Relaxed structures from a DFT study of Mn on Ga's site at the extrinsic stacking fault on (111) in GaAs (F-43m)

They can include metastable forms, forms that only their symmetry keeps from distorting, and reference structures, such as a clean host or a free molecule. Many lattices were held, and may come from another functional. Learned potentials proposed many of the starting structures, and made any amorphous part.

A periodic cell with the fault and a point defect at one site (84 As, 83 Ga and 1 Mn atoms, charge -1, net moment 5 μB), relaxed in r2SCAN:
168
Lattice="12.0318 -6.9465 0 0 13.8931 0 0 0 22.9622" pbc="T T T"
As 6.019 -3.473 2.431
As 10.03 -3.475 2.429
As 8.023 -0.002 2.432
As 6.016 3.472 2.429
As 10.026 3.474 2.432
As 0.003 6.948 2.431
As 4.011 6.947 2.432
As 8.023 6.945 2.432
As 2.007 10.422 2.43
As 4.023 -0.006 2.452
As 2.007 3.485 2.452
As 12.023 6.94 2.452
Ga 8.025 -4.632 3.247
Ga 10.03 -1.159 3.247
Ga 8.021 2.315 3.247
Ga 6.016 5.787 3.247
Ga 0.002 9.264 3.247
Ga 4.012 9.264 3.247
Ga 2.007 -1.156 3.254
Ga 6.023 -1.161 3.262
Ga 0.004 2.315 3.254
Ga 4.011 2.315 3.254
Ga 2.007 5.795 3.262
Ga 10.023 5.786 3.262
As 8.025 -4.632 5.707
As 2.008 -1.159 5.713
As 6.023 -1.161 5.717
As 10.03 -1.159 5.706
As 0.001 2.316 5.713
As 4.014 2.316 5.713
As 8.022 2.315 5.707
As 2.008 5.794 5.717
As 6.017 5.787 5.706
As 10.024 5.786 5.718
As 0.003 9.263 5.707
As 4.013 9.263 5.706
Ga 10.029 -5.789 6.537
Ga 4.014 -2.316 6.537
Ga 8.028 -2.318 6.538
Ga 2.008 1.158 6.537
Ga 6.019 1.157 6.537
Ga 10.029 1.158 6.529
Ga 0.003 4.632 6.537
Ga 4.013 4.632 6.537
Ga 8.021 4.629 6.538
Ga 2.008 8.108 6.538
Ga 6.018 8.104 6.528
Ga 0.002 11.577 6.537
As 10.029 -5.789 9.007
As 4.013 -2.316 9.007
As 8.024 -2.317 9.007
As 2.007 1.157 9.007
As 6.017 1.157 9.007
As 10.028 1.157 8.997
As 0.002 4.63 9.007
As 4.013 4.63 9.007
As 8.022 4.63 9.007
As 2.007 8.105 9.007
As 6.018 8.104 8.997
As 0.002 11.577 9.007
Ga 2.007 -1.158 9.833
Ga 6.018 -1.158 9.83
Ga 10.028 -1.156 9.826
Ga 0.002 2.315 9.833
Ga 4.011 2.314 9.833
Ga 8.025 2.313 9.826
Ga 2.007 5.788 9.829
Ga 6.017 5.791 9.826
Ga 10.028 5.787 9.829
Ga -0.001 9.26 9.826
Ga 4.014 9.26 9.826
Ga 8.021 9.259 9.825
As 2.007 -1.159 12.283
As 6.016 -1.157 12.28
As 10.027 -1.154 12.274
As 0.001 2.315 12.283
As 4.013 2.315 12.284
As 8.027 2.314 12.275
As 2.007 5.786 12.28
As 6.019 5.792 12.275
As 10.03 5.789 12.28
As -0.001 9.258 12.275
As 4.015 9.258 12.275
As 8.019 9.26 12.274
Ga 6.015 -3.473 13.107
Ga 10.021 -3.47 13.096
Ga 0.002 -0.001 13.118
Ga 4.012 -0.001 13.119
Ga 8.021 0 13.108
Ga 2.007 3.472 13.119
Ga 6.024 3.476 13.098
Ga 10.03 3.473 13.108
Ga 0.002 6.943 13.107
Ga 4.012 6.943 13.108
Ga 8.024 6.947 13.107
Ga 2.007 10.411 13.097
As 6.01 -3.471 15.573
As 10.014 -3.467 15.554
As 0.01 0.004 15.581
As 4.003 0.004 15.582
As 8.017 0.003 15.574
As 2.006 3.463 15.582
As 6.028 3.479 15.557
As 10.034 3.475 15.573
As 0.001 6.938 15.573
As 4.013 6.939 15.574
As 8.028 6.949 15.573
As 2.006 10.404 15.555
Ga 8.018 -4.626 16.393
Ga 12.009 -4.618 16.409
Ga 6.008 -1.153 16.401
Ga 10.021 -1.158 16.394
Ga 4.034 2.327 16.413
Ga 8.026 2.321 16.394
Ga 2.007 5.777 16.401
Ga 6.025 5.788 16.394
Ga 10.038 5.793 16.4
Ga 0.005 9.254 16.394
Ga 4.009 9.254 16.394
Ga 2.007 12.707 16.41
As 12.001 -4.615 18.835
As 10.011 -1.148 18.848
As 4.028 2.324 18.841
As 8.036 2.322 18.848
As 12.028 2.295 18.847
As 6.03 5.797 18.848
As 4.012 9.243 18.848
As 8.002 9.268 18.847
As 2.005 12.703 18.836
As 6.002 -1.151 18.853
As 2.006 5.772 18.853
As 10.041 5.795 18.853
Ga 10.024 -5.763 19.645
Ga 12.008 -2.328 19.646
Ga 6.013 1.184 19.646
Ga 4.034 4.614 19.645
Ga 0.023 11.561 19.645
Ga 3.988 11.563 19.646
Ga 8.008 -2.309 19.657
Mn 1.991 1.152 19.665
Ga 10.025 1.157 19.66
Ga 8.036 4.638 19.657
Ga 2.005 8.088 19.657
Ga 6.015 8.101 19.66
As 10.036 -5.792 22.114
As 4.01 -2.307 22.114
As 8.022 -2.316 22.119
As 6.008 1.155 22.114
As 10.027 1.157 22.121
As 0.008 4.624 22.114
As 4.005 4.624 22.114
As 8.024 4.631 22.118
As 2.007 8.103 22.119
As 6.017 8.103 22.121
As 0.003 11.586 22.114
As 2.006 1.157 22.156
Ga 6.01 -3.469 22.93
Ga 10.032 -3.477 22.928
Ga 8.014 0.004 22.931
Ga 6.013 3.47 22.928
Ga 10.036 3.478 22.931
Ga 0.002 6.938 22.93
Ga 4.012 6.936 22.931
Ga 8.031 6.95 22.931
Ga 2.007 10.425 22.928
Ga 0.021 0.011 22.955
Ga 3.992 0.011 22.955
Ga 2.007 3.45 22.956

A periodic cell with the fault and a point defect at one site (84 As, 83 Ga and 1 Mn atoms, charge -1, net moment 5 μB), relaxed in r2SCAN:
168
Lattice="12.0318 -6.9465 0 0 13.8931 0 0 0 22.9622" pbc="T T T"
As 10.025 -3.472 2.434
As 0.001 0 2.437
As 4.01 0.003 2.441
As 8.02 0 2.437
As 12.03 -0.001 2.433
As 2.009 3.47 2.442
As 6.013 3.471 2.441
As 10.028 3.474 2.433
As 4.011 6.945 2.437
As 8.024 6.947 2.433
As 2.006 10.417 2.434
As 6.015 10.417 2.433
Ga 8.021 -4.631 3.256
Ga 12.03 -4.629 3.257
Ga 6.014 -1.161 3.256
Ga 10.025 -1.158 3.259
Ga 4.011 2.315 3.289
Ga 8.024 2.318 3.257
Ga 2.002 5.789 3.256
Ga 6.021 5.789 3.257
Ga 10.028 5.789 3.259
Ga 0 9.261 3.257
Ga 4.011 9.26 3.259
Ga 2.007 12.731 3.257
As 8.022 -4.631 5.708
As 12.028 -4.629 5.705
As 6.017 -1.163 5.704
As 10.027 -1.159 5.712
As 4.012 2.316 5.737
As 8.026 2.317 5.704
As 2.002 5.791 5.704
As 6.022 5.791 5.704
As 10.028 5.788 5.711
As 0 9.261 5.708
As 4.011 9.261 5.711
As 2.006 12.729 5.705
Ga 10.027 -5.788 6.537
Ga 4.012 -2.315 6.541
Ga 8.021 -2.317 6.537
Ga 10.028 1.158 6.538
Ga 0.002 4.63 6.542
Ga 8.022 4.63 6.541
Ga 2.005 8.103 6.537
Ga 6.019 8.104 6.537
Ga 0.002 11.575 6.537
Ga 1.987 1.146 6.551
Ga 6.036 1.146 6.552
Ga 4.012 4.654 6.55
As 4.011 -2.299 9.008
As 8.036 -2.328 9.004
As 1.977 1.14 8.989
As 6.046 1.141 8.99
As 10.045 1.151 9.005
As 0.014 4.622 9.009
As 8.008 4.622 9.008
As 12.018 4.618 9.005
As 4.011 4.671 8.988
As 2.002 8.123 9.004
As 6.021 8.124 9.004
As 10.01 8.097 9.004
Ga 8.023 -4.631 9.821
Ga 10.04 -1.166 9.815
Ga 1.981 -1.145 9.805
Ga 6.04 -1.145 9.804
Ga 0 2.286 9.805
Mn 4.011 2.322 9.814
Ga 8.022 2.287 9.804
Ga 2.028 5.803 9.806
Ga 5.994 5.804 9.805
Ga 10.014 5.78 9.815
Ga 0.001 9.261 9.821
Ga 4.011 9.277 9.814
As 8.022 -4.632 12.277
As 2.013 -1.152 12.27
As 6.011 -1.152 12.27
As 10.028 -1.159 12.275
As 0.011 2.316 12.27
As 4.012 2.315 12.303
As 8.014 2.317 12.27
As 2.009 5.779 12.271
As 6.014 5.78 12.27
As 10.027 5.788 12.274
As 0.001 9.26 12.277
As 4.011 9.262 12.273
Ga 6.016 -3.464 13.091
Ga 10.036 -3.48 13.09
Ga 0.005 0.001 13.091
Ga 4.012 0.024 13.114
Ga 8.018 0.001 13.089
Ga 2.028 3.459 13.115
Ga 5.995 3.46 13.114
Ga 10.019 3.468 13.09
Ga 0.009 6.94 13.092
Ga 4.011 6.941 13.089
Ga 8.014 6.94 13.09
Ga 2.006 10.428 13.09
As 6.016 -3.475 15.567
As 10.027 -3.475 15.567
As 0.003 0 15.569
As 4.011 -0.01 15.586
As 8.02 0 15.568
As 1.999 3.476 15.588
As 6.025 3.477 15.586
As 10.027 3.473 15.567
As 0.001 6.945 15.569
As 4.011 6.944 15.568
As 8.022 6.946 15.567
As 2.006 10.418 15.567
Ga 8.022 -4.632 16.385
Ga 12.03 -4.632 16.396
Ga 6.019 -1.161 16.395
Ga 10.026 -1.158 16.387
Ga 4.013 2.315 16.388
Ga 8.025 2.314 16.395
Ga 2.006 5.79 16.396
Ga 6.019 5.79 16.395
Ga 10.029 5.789 16.386
Ga 0.001 9.261 16.386
Ga 4.011 9.259 16.386
Ga 2.005 12.732 16.396
As 8.022 -4.632 18.845
As 10.028 -1.16 18.846
As 4.011 2.315 18.848
As 10.026 5.787 18.846
As 0 9.261 18.846
As 4.011 9.262 18.846
As 12.03 -4.634 18.852
As 6.018 -1.16 18.851
As 8.023 2.313 18.851
As 2.006 5.79 18.852
As 6.016 5.791 18.851
As 2.003 12.734 18.852
Ga 4.011 -2.316 19.667
Ga 8.023 -2.317 19.667
Ga 2.007 1.158 19.669
Ga 6.016 1.157 19.668
Ga 10.028 1.156 19.667
Ga 0.001 4.63 19.668
Ga 4.011 4.63 19.668
Ga 8.021 4.63 19.667
Ga 2.006 8.105 19.668
Ga 6.016 8.105 19.667
Ga 10.025 8.103 19.667
Ga -0.001 11.576 19.667
As 10.027 -5.79 22.123
As 4.01 -2.315 22.124
As 8.021 -2.316 22.122
As 2.005 1.157 22.125
As 6.015 1.157 22.124
As 10.026 1.157 22.122
As 0.001 4.629 22.125
As 4.01 4.63 22.125
As 8.02 4.63 22.124
As 2.005 8.104 22.123
As 6.016 8.104 22.122
As 0 11.576 22.123
Ga 10.026 -3.473 22.944
Ga 0 -0.001 22.945
Ga 4.011 0.001 22.95
Ga 8.021 -0.001 22.945
Ga 6.015 3.472 22.949
Ga 10.027 3.473 22.943
Ga -0.001 6.946 22.943
Ga 4.011 6.946 22.945
Ga 8.022 6.946 22.943
Ga 2.006 10.418 22.943
Ga 6.016 10.418 22.942
Ga 2.007 3.472 22.95

A periodic cell with the fault and a point defect at one site (84 As, 83 Ga and 1 Mn atoms, charge -1, net moment 5 μB), relaxed in r2SCAN:
168
Lattice="12.0318 -6.9465 0 0 13.8931 0 0 0 22.9622" pbc="T T T"
As 6.02 -3.476 2.438
As 10.028 -3.474 2.439
As 0.001 -0.001 2.439
As 4.011 -0.001 2.439
As 8.022 -0.001 2.427
As 2.006 3.473 2.439
As 6.013 3.471 2.438
As 10.027 3.473 2.439
As 0.001 6.949 2.438
As 4.011 6.946 2.427
As 8.022 6.945 2.439
As 2.006 10.419 2.439
Ga 8.024 -4.633 3.262
Ga 2.006 -1.158 3.263
Ga 6.02 -1.158 3.254
Ga 10.025 -1.156 3.254
Ga 0.001 2.315 3.263
Ga 4.01 2.314 3.262
Ga 8.021 2.312 3.254
Ga 2.008 5.79 3.254
Ga 6.014 5.789 3.254
Ga 10.028 5.788 3.263
Ga 0.001 9.263 3.262
Ga 4.012 9.259 3.254
As 8.024 -4.634 5.714
As 2.006 -1.159 5.716
As 6.021 -1.159 5.706
As 10.024 -1.155 5.706
As 0 2.315 5.716
As 4.008 2.313 5.714
As 8.019 2.31 5.706
As 2.008 5.792 5.706
As 6.011 5.788 5.706
As 10.026 5.787 5.716
As 0 9.265 5.714
As 4.013 9.257 5.706
Ga 4.018 -2.321 6.529
Ga 8.024 -2.317 6.54
Ga 6.014 1.155 6.54
Ga 10.027 1.16 6.54
Ga 0 4.639 6.529
Ga 4.008 4.629 6.54
Ga 8.014 4.626 6.529
Ga 2.006 8.106 6.54
Ga 6.019 8.102 6.54
Ga 10.028 -5.79 6.552
Ga 2.005 1.156 6.552
Ga 0 11.578 6.552
As 10.035 -5.795 9.015
As 8.027 -2.319 9.005
As 1.996 1.152 9.015
As 6.01 1.152 9.005
As 10.025 1.164 9.006
As -0.001 4.644 8.988
As 4.003 4.627 9.005
As 8.008 4.623 8.987
As 2.005 8.11 9.005
As 6.021 8.099 9.005
As 0 11.587 9.015
As 4.022 11.569 8.988
Ga 6.019 -1.165 9.825
Ga 10.029 -1.152 9.825
Ga -0.001 2.341 9.845
Ga 4 2.309 9.833
Ga 8.013 2.314 9.825
Ga 2.001 5.794 9.825
Ga 6.01 5.781 9.825
Ga 10.002 5.774 9.843
Ga -0.001 9.272 9.833
Ga 4.017 9.26 9.825
Ga 8.03 9.255 9.833
Ga 2.027 12.721 9.845
As 8.035 -4.64 12.284
As 2.026 -1.17 12.269
As 6.032 -1.166 12.277
As 10.024 -1.14 12.277
As 0 2.339 12.269
As 3.996 2.307 12.284
As 8.005 2.303 12.277
As 2.007 5.806 12.277
As 5.997 5.78 12.277
As 9.999 5.772 12.266
As 4.025 9.25 12.277
As 0 9.278 12.285
Ga 10.051 -3.461 13.08
Ga 4.009 -0.03 13.08
Ga 8.02 -0.001 13.096
Ga 1.979 3.486 13.08
Ga 6.002 3.465 13.092
Ga 10 3.486 13.08
Ga 4.009 6.946 13.096
Ga 8.019 6.917 13.08
Mn 12.024 6.942 13.114
Ga -0.001 6.961 13.092
Ga 2.03 10.434 13.08
Ga 6.028 10.411 13.092
As 6.017 -3.475 15.567
As 10.037 -3.479 15.562
As 0.001 -0.001 15.61
As 4.002 -0.007 15.563
As 8.021 -0.001 15.57
As 1.995 3.468 15.563
As 6.015 3.472 15.567
As 10.025 3.484 15.562
As 0 6.947 15.567
As 4.01 6.946 15.57
As 8.03 6.939 15.562
As 2.007 10.43 15.562
Ga 8.028 -4.635 16.373
Ga 6.009 -1.156 16.382
Ga 10.028 -1.167 16.382
Ga 1.987 -1.147 16.41
Ga 0.001 2.293 16.41
Ga 4.005 2.312 16.373
Ga 8.028 2.32 16.382
Ga 2.004 5.78 16.382
Ga 6.024 5.791 16.382
Ga 10.046 5.799 16.41
Ga 0.001 9.269 16.373
Ga 4.005 9.267 16.382
As 8.025 -4.634 18.837
As 6.017 -1.161 18.844
As 10.029 -1.157 18.844
As 4.007 2.313 18.838
As 8.019 2.315 18.844
As 2.004 5.79 18.844
As 6.016 5.785 18.844
As 0 9.265 18.838
As 4.014 9.262 18.844
As 2.017 -1.165 18.867
As 0 2.327 18.867
As 10.016 5.782 18.867
Ga 10.028 -5.79 19.667
Ga 4.018 -2.32 19.675
Ga 8.025 -2.318 19.657
Ga 2.005 1.156 19.667
Ga 6.013 1.156 19.657
Ga 10.028 1.161 19.657
Ga 0.001 4.637 19.675
Ga 4.009 4.628 19.657
Ga 8.016 4.627 19.675
Ga 2.005 8.107 19.657
Ga 6.02 8.102 19.657
Ga 0.001 11.578 19.667
As 10.026 -5.789 22.127
As 4.016 -2.319 22.132
As 8.023 -2.318 22.118
As 2.007 1.158 22.126
As 6.015 1.157 22.118
As 10.028 1.159 22.118
As 0.001 4.636 22.132
As 4.01 4.629 22.118
As 8.017 4.627 22.132
As 2.005 8.106 22.118
As 6.018 8.103 22.118
As 0.001 11.576 22.127
Ga 6.021 -3.476 22.944
Ga 10.027 -3.473 22.945
Ga 0.001 0 22.944
Ga 4.012 -0.001 22.945
Ga 8.022 0 22.934
Ga 2.006 3.473 22.945
Ga 6.012 3.47 22.944
Ga 10.027 3.473 22.945
Ga 4.011 6.946 22.934
Ga 8.021 6.946 22.945
Ga 0.001 6.951 22.944
Ga 2.007 10.419 22.945

A periodic cell with the fault and a point defect at one site (84 As, 83 Ga and 1 Mn atoms, charge -1, net moment 5 μB), relaxed in r2SCAN:
168
Lattice="12.0318 -6.9465 0 0 13.8931 0 0 0 22.9622" pbc="T T T"
As 6.011 -3.47 2.438
As 10.016 -3.466 2.42
As 0.009 0.004 2.445
As 4.004 0.005 2.446
As 8.016 0.004 2.438
As 2.006 3.464 2.446
As 6.028 3.48 2.419
As 10.033 3.477 2.438
As 0.001 6.94 2.437
As 4.011 6.94 2.438
As 8.028 6.95 2.438
As 2.006 10.405 2.419
Ga 8.019 -4.625 3.255
Ga 12.01 -4.618 3.272
Ga 6.008 -1.152 3.264
Ga 10.02 -1.157 3.255
Ga 4.034 2.329 3.274
Ga 8.026 2.322 3.255
Ga 2.006 5.778 3.264
Ga 6.024 5.789 3.255
Ga 10.037 5.794 3.264
Ga 0.004 9.256 3.255
Ga 4.009 9.255 3.255
Ga 2.007 12.708 3.27
As 12.008 -4.617 5.697
As 6.003 -1.149 5.717
As 10.013 -1.147 5.709
As 4.03 2.325 5.7
As 8.039 2.323 5.709
As 12.03 2.295 5.709
As 2.007 5.772 5.717
As 6.032 5.799 5.709
As 10.042 5.797 5.717
As 4.014 9.243 5.709
As 8.004 9.27 5.709
As 2.006 12.701 5.696
Ga 10.027 -5.759 6.513
Ga 8.009 -2.307 6.525
Ga 12.009 -2.331 6.513
Mn 1.999 1.147 6.54
Ga 6.015 1.188 6.513
Ga 10.026 1.158 6.528
Ga 4.037 4.614 6.512
Ga 8.036 4.639 6.524
Ga 2.007 8.089 6.525
Ga 6.017 8.103 6.529
Ga 0.025 11.561 6.513
Ga 3.988 11.562 6.513
As 10.037 -5.782 8.995
As 4.001 -2.311 8.995
As 8.021 -2.315 9
As 2.006 1.157 9.037
As 6.008 1.165 8.995
As 10.028 1.158 9.003
As 0 4.62 8.995
As 4.013 4.62 8.994
As 8.023 4.632 8.999
As 2.006 8.103 9
As 6.017 8.105 9.003
As 0.011 11.582 8.995
Ga 8.03 -4.634 9.814
Ga 6.01 -1.154 9.807
Ga 10.034 -1.163 9.814
Ga 2.006 -1.135 9.841
Ga 0.021 2.304 9.84
Ga 3.991 2.304 9.84
Ga 8.014 2.312 9.814
Ga 2.006 5.782 9.807
Ga 6.01 5.784 9.814
Ga 10.033 5.792 9.806
Ga 0.002 9.27 9.814
Ga 4.01 9.27 9.814
As 8.022 -4.629 12.274
As 12.022 -4.625 12.295
As 6.014 -1.156 12.27
As 10.025 -1.159 12.274
As 4.022 2.322 12.294
As 8.022 2.318 12.274
As 2.006 5.786 12.269
As 6.019 5.788 12.274
As 10.03 5.79 12.269
As 0.003 9.26 12.274
As 4.01 9.261 12.274
As 2.006 12.723 12.295
Ga 6.014 -3.472 13.095
Ga 10.022 -3.471 13.111
Ga 0.002 0.001 13.101
Ga 4.009 0.001 13.101
Ga 8.02 0.001 13.094
Ga 2.006 3.471 13.101
Ga 6.021 3.476 13.11
Ga 10.029 3.474 13.094
Ga 0 6.944 13.095
Ga 4.011 6.944 13.094
Ga 8.023 6.947 13.094
Ga 2.006 10.414 13.111
As 6.015 -3.474 15.569
As 10.023 -3.471 15.581
As 0 -0.001 15.573
As 4.011 -0.001 15.574
As 8.021 0.001 15.569
As 2.006 3.473 15.574
As 6.021 3.475 15.58
As 10.028 3.473 15.568
As 0 6.945 15.569
As 4.011 6.945 15.569
As 8.022 6.947 15.568
As 2.006 10.414 15.581
Ga 2.006 -1.159 16.395
Ga 6.016 -1.158 16.392
Ga 10.026 -1.155 16.395
Ga 0.001 2.315 16.395
Ga 4.012 2.316 16.394
Ga 8.025 2.315 16.395
Ga 12.03 2.313 16.395
Ga 2.006 5.788 16.391
Ga 6.018 5.791 16.395
Ga 10.028 5.789 16.391
Ga 4.013 9.259 16.396
Ga 8.018 9.261 16.395
As 2.005 -1.158 18.85
As 6.015 -1.158 18.845
As 0.001 2.314 18.85
As 4.01 2.315 18.85
As 2.005 5.787 18.845
As 10.028 5.789 18.845
As 10.026 -1.157 18.851
As 8.022 2.314 18.85
As 12.03 2.314 18.85
As 6.016 5.789 18.85
As 4.012 9.261 18.851
As 8.02 9.261 18.851
Ga 10.027 -5.789 19.67
Ga 4.011 -2.315 19.67
Ga 8.019 -2.314 19.666
Ga 2.006 1.157 19.675
Ga 6.016 1.157 19.67
Ga 10.026 1.157 19.674
Ga 0.001 4.63 19.67
Ga 4.01 4.631 19.67
Ga 8.025 4.633 19.666
Ga 2.006 8.101 19.666
Ga 6.016 8.103 19.674
Ga 0 11.577 19.67
As 10.029 -5.788 22.123
As 4.009 -2.314 22.124
As 8.015 -2.312 22.118
As 2.006 1.157 22.129
As 6.014 1.158 22.123
As 10.026 1.158 22.128
As 0.001 4.628 22.124
As 4.01 4.628 22.123
As 8.028 4.635 22.117
As 2.006 8.096 22.117
As 6.016 8.104 22.128
As 0.002 11.579 22.123
Ga 6.013 -3.472 22.947
Ga 10.019 -3.469 22.937
Ga 8.018 0.002 22.948
Ga 6.024 3.478 22.936
Ga 10.03 3.475 22.947
Ga 0 6.942 22.947
Ga 4.012 6.942 22.947
Ga 8.025 6.948 22.948
Ga 2.006 10.409 22.936
Ga 0.002 0 22.957
Ga 4.01 0 22.959
Ga 2.006 3.472 22.959

A periodic cell with the fault and a point defect at one site (84 As, 83 Ga and 1 Mn atoms, charge -1, net moment 5 μB), relaxed in r2SCAN:
168
Lattice="12.0318 -6.9465 0 0 13.8931 0 0 0 22.9622" pbc="T T T"
As 6.019 -3.473 2.431
As 10.03 -3.475 2.432
As 4.013 -0.002 2.438
As 8.029 -0.004 2.443
As 2.007 3.473 2.438
As 6.019 3.473 2.437
As 10.028 3.471 2.432
As 0.004 6.945 2.431
As 8.022 6.945 2.432
As 12.029 6.943 2.443
As 4.013 6.951 2.443
As 2.007 10.42 2.432
Ga 8.024 -4.632 3.25
Ga 0.003 9.261 3.25
Ga 2.008 -1.158 3.257
Ga 6.019 -1.158 3.256
Ga 10.034 -1.161 3.256
Ga 0.003 2.314 3.257
Ga 4.013 2.315 3.255
Ga 8.024 2.314 3.257
Ga 2.008 5.788 3.256
Ga 6.018 5.788 3.256
Ga 10.025 5.785 3.256
Ga 4.013 9.266 3.255
As 8.024 -4.632 5.706
As 2.008 -1.159 5.712
As 6.019 -1.159 5.712
As 10.033 -1.161 5.71
As 0.003 2.314 5.712
As 4.013 2.314 5.711
As 8.024 2.314 5.712
As 2.009 5.788 5.712
As 6.018 5.788 5.712
As 10.026 5.786 5.71
As 0.003 9.261 5.706
As 4.014 9.265 5.709
Ga 4.014 -2.315 6.541
Ga 8.026 -2.317 6.535
Ga 2.009 1.157 6.542
Ga 6.018 1.157 6.542
Ga 10.031 1.155 6.535
Ga 0.005 4.629 6.541
Ga 4.013 4.629 6.542
Ga 8.023 4.629 6.541
Ga 2.009 8.106 6.534
Ga 6.018 8.105 6.535
Ga 10.028 8.102 6.535
Ga 0.001 11.575 6.534
As 4.012 -2.314 9.007
As 8.026 -2.317 9.001
As 2.01 1.159 9.009
As 6.014 1.159 9.009
As 10.03 1.154 9.001
As 0.003 4.629 9.007
As 4.012 4.626 9.009
As 8.02 4.629 9.007
As 12.03 4.629 9.001
As 2.008 8.107 9
As 6.016 8.107 9.001
As 10.025 8.101 9.001
Ga 8.022 -4.632 9.826
Ga 12.03 -4.636 9.826
Ga 6.022 -1.159 9.827
Ga 10.029 -1.16 9.83
Ga 8.025 2.31 9.827
Ga 2.009 5.792 9.827
Ga 6.015 5.793 9.827
Ga 10.025 5.787 9.829
Ga 0.001 9.261 9.826
Ga 4.011 9.263 9.83
Ga 2.001 12.734 9.827
Ga 4.011 2.314 9.86
As 8.022 -4.631 12.275
As 12.028 -4.634 12.272
As 6.021 -1.16 12.272
As 10.027 -1.158 12.28
As 4.011 2.315 12.306
As 8.026 2.313 12.272
As 2.006 5.794 12.272
As 6.017 5.793 12.272
As 10.027 5.788 12.279
As 0.001 9.261 12.275
As 4.011 9.261 12.28
As 2.002 12.732 12.272
Ga 6.018 -3.474 13.105
Ga 10.026 -3.475 13.105
Ga 0.001 0 13.109
Ga 4.011 -0.023 13.119
Ga 8.021 0 13.11
Ga 1.986 3.484 13.118
Ga 6.035 3.484 13.12
Ga 10.028 3.471 13.104
Ga 0.001 6.947 13.105
Ga 4.011 6.945 13.11
Ga 8.021 6.947 13.104
Ga 2.004 10.419 13.104
As 10.008 -3.468 15.572
As 0.015 0.008 15.575
As 4.011 -0.036 15.558
As 8.008 0.008 15.577
As 12.018 0.013 15.572
As 1.973 3.492 15.556
As 6.044 3.489 15.559
As 10.045 3.479 15.572
As 4.012 6.93 15.577
As 8.036 6.959 15.572
As 2.001 10.4 15.572
As 6.02 10.401 15.572
Ga 8.021 -4.631 16.389
Ga 12.03 -4.604 16.372
Ga 5.994 -1.173 16.373
Ga 10.014 -1.15 16.382
Mn 4.005 2.314 16.382
Ga 8.022 2.344 16.372
Ga 1.982 5.777 16.373
Ga 6.042 5.775 16.372
Ga 10.041 5.796 16.381
Ga 4.012 9.247 16.382
Ga 0.001 9.262 16.389
Ga 2.029 12.72 16.372
As 8.023 -4.631 18.848
As 10.027 -1.158 18.843
As 2.009 -1.149 18.839
As 6.015 -1.149 18.84
As 0.01 2.312 18.839
As 8.013 2.313 18.839
As 2.013 5.782 18.839
As 6.011 5.782 18.839
As 10.029 5.789 18.843
As 0.001 9.261 18.848
As 4.012 9.261 18.843
As 4.012 2.315 18.875
Ga 10.037 -5.785 19.655
Ga 4.012 -2.311 19.652
Ga 8.015 -2.31 19.655
Ga 2.029 1.17 19.679
Ga 5.996 1.17 19.679
Ga 10.019 1.162 19.655
Ga 0.006 4.628 19.652
Ga 4.013 4.606 19.678
Ga 8.02 4.629 19.652
Ga 2.008 8.094 19.655
Ga 6.017 8.094 19.655
Ga 0.009 11.583 19.655
As 4.012 -2.314 22.116
As 8.025 -2.315 22.118
As 1.997 1.151 22.137
As 6.028 1.151 22.137
As 10.029 1.155 22.118
As 0.004 4.629 22.115
As 4.012 4.642 22.137
As 8.021 4.629 22.116
As 2.009 8.105 22.118
As 6.016 8.105 22.118
As 10.028 8.101 22.118
As 0 11.577 22.118
Ga 6.018 -3.471 22.933
Ga 10.031 -3.475 22.934
Ga 4.013 0.001 22.941
Ga 8.028 -0.004 22.949
Ga 2.009 3.472 22.941
Ga 6.016 3.472 22.94
Ga 10.027 3.471 22.934
Ga 0.004 6.945 22.933
Ga 8.021 6.945 22.934
Ga 12.029 6.943 22.948
Ga 4.013 6.952 22.948
Ga 2.008 10.421 22.934
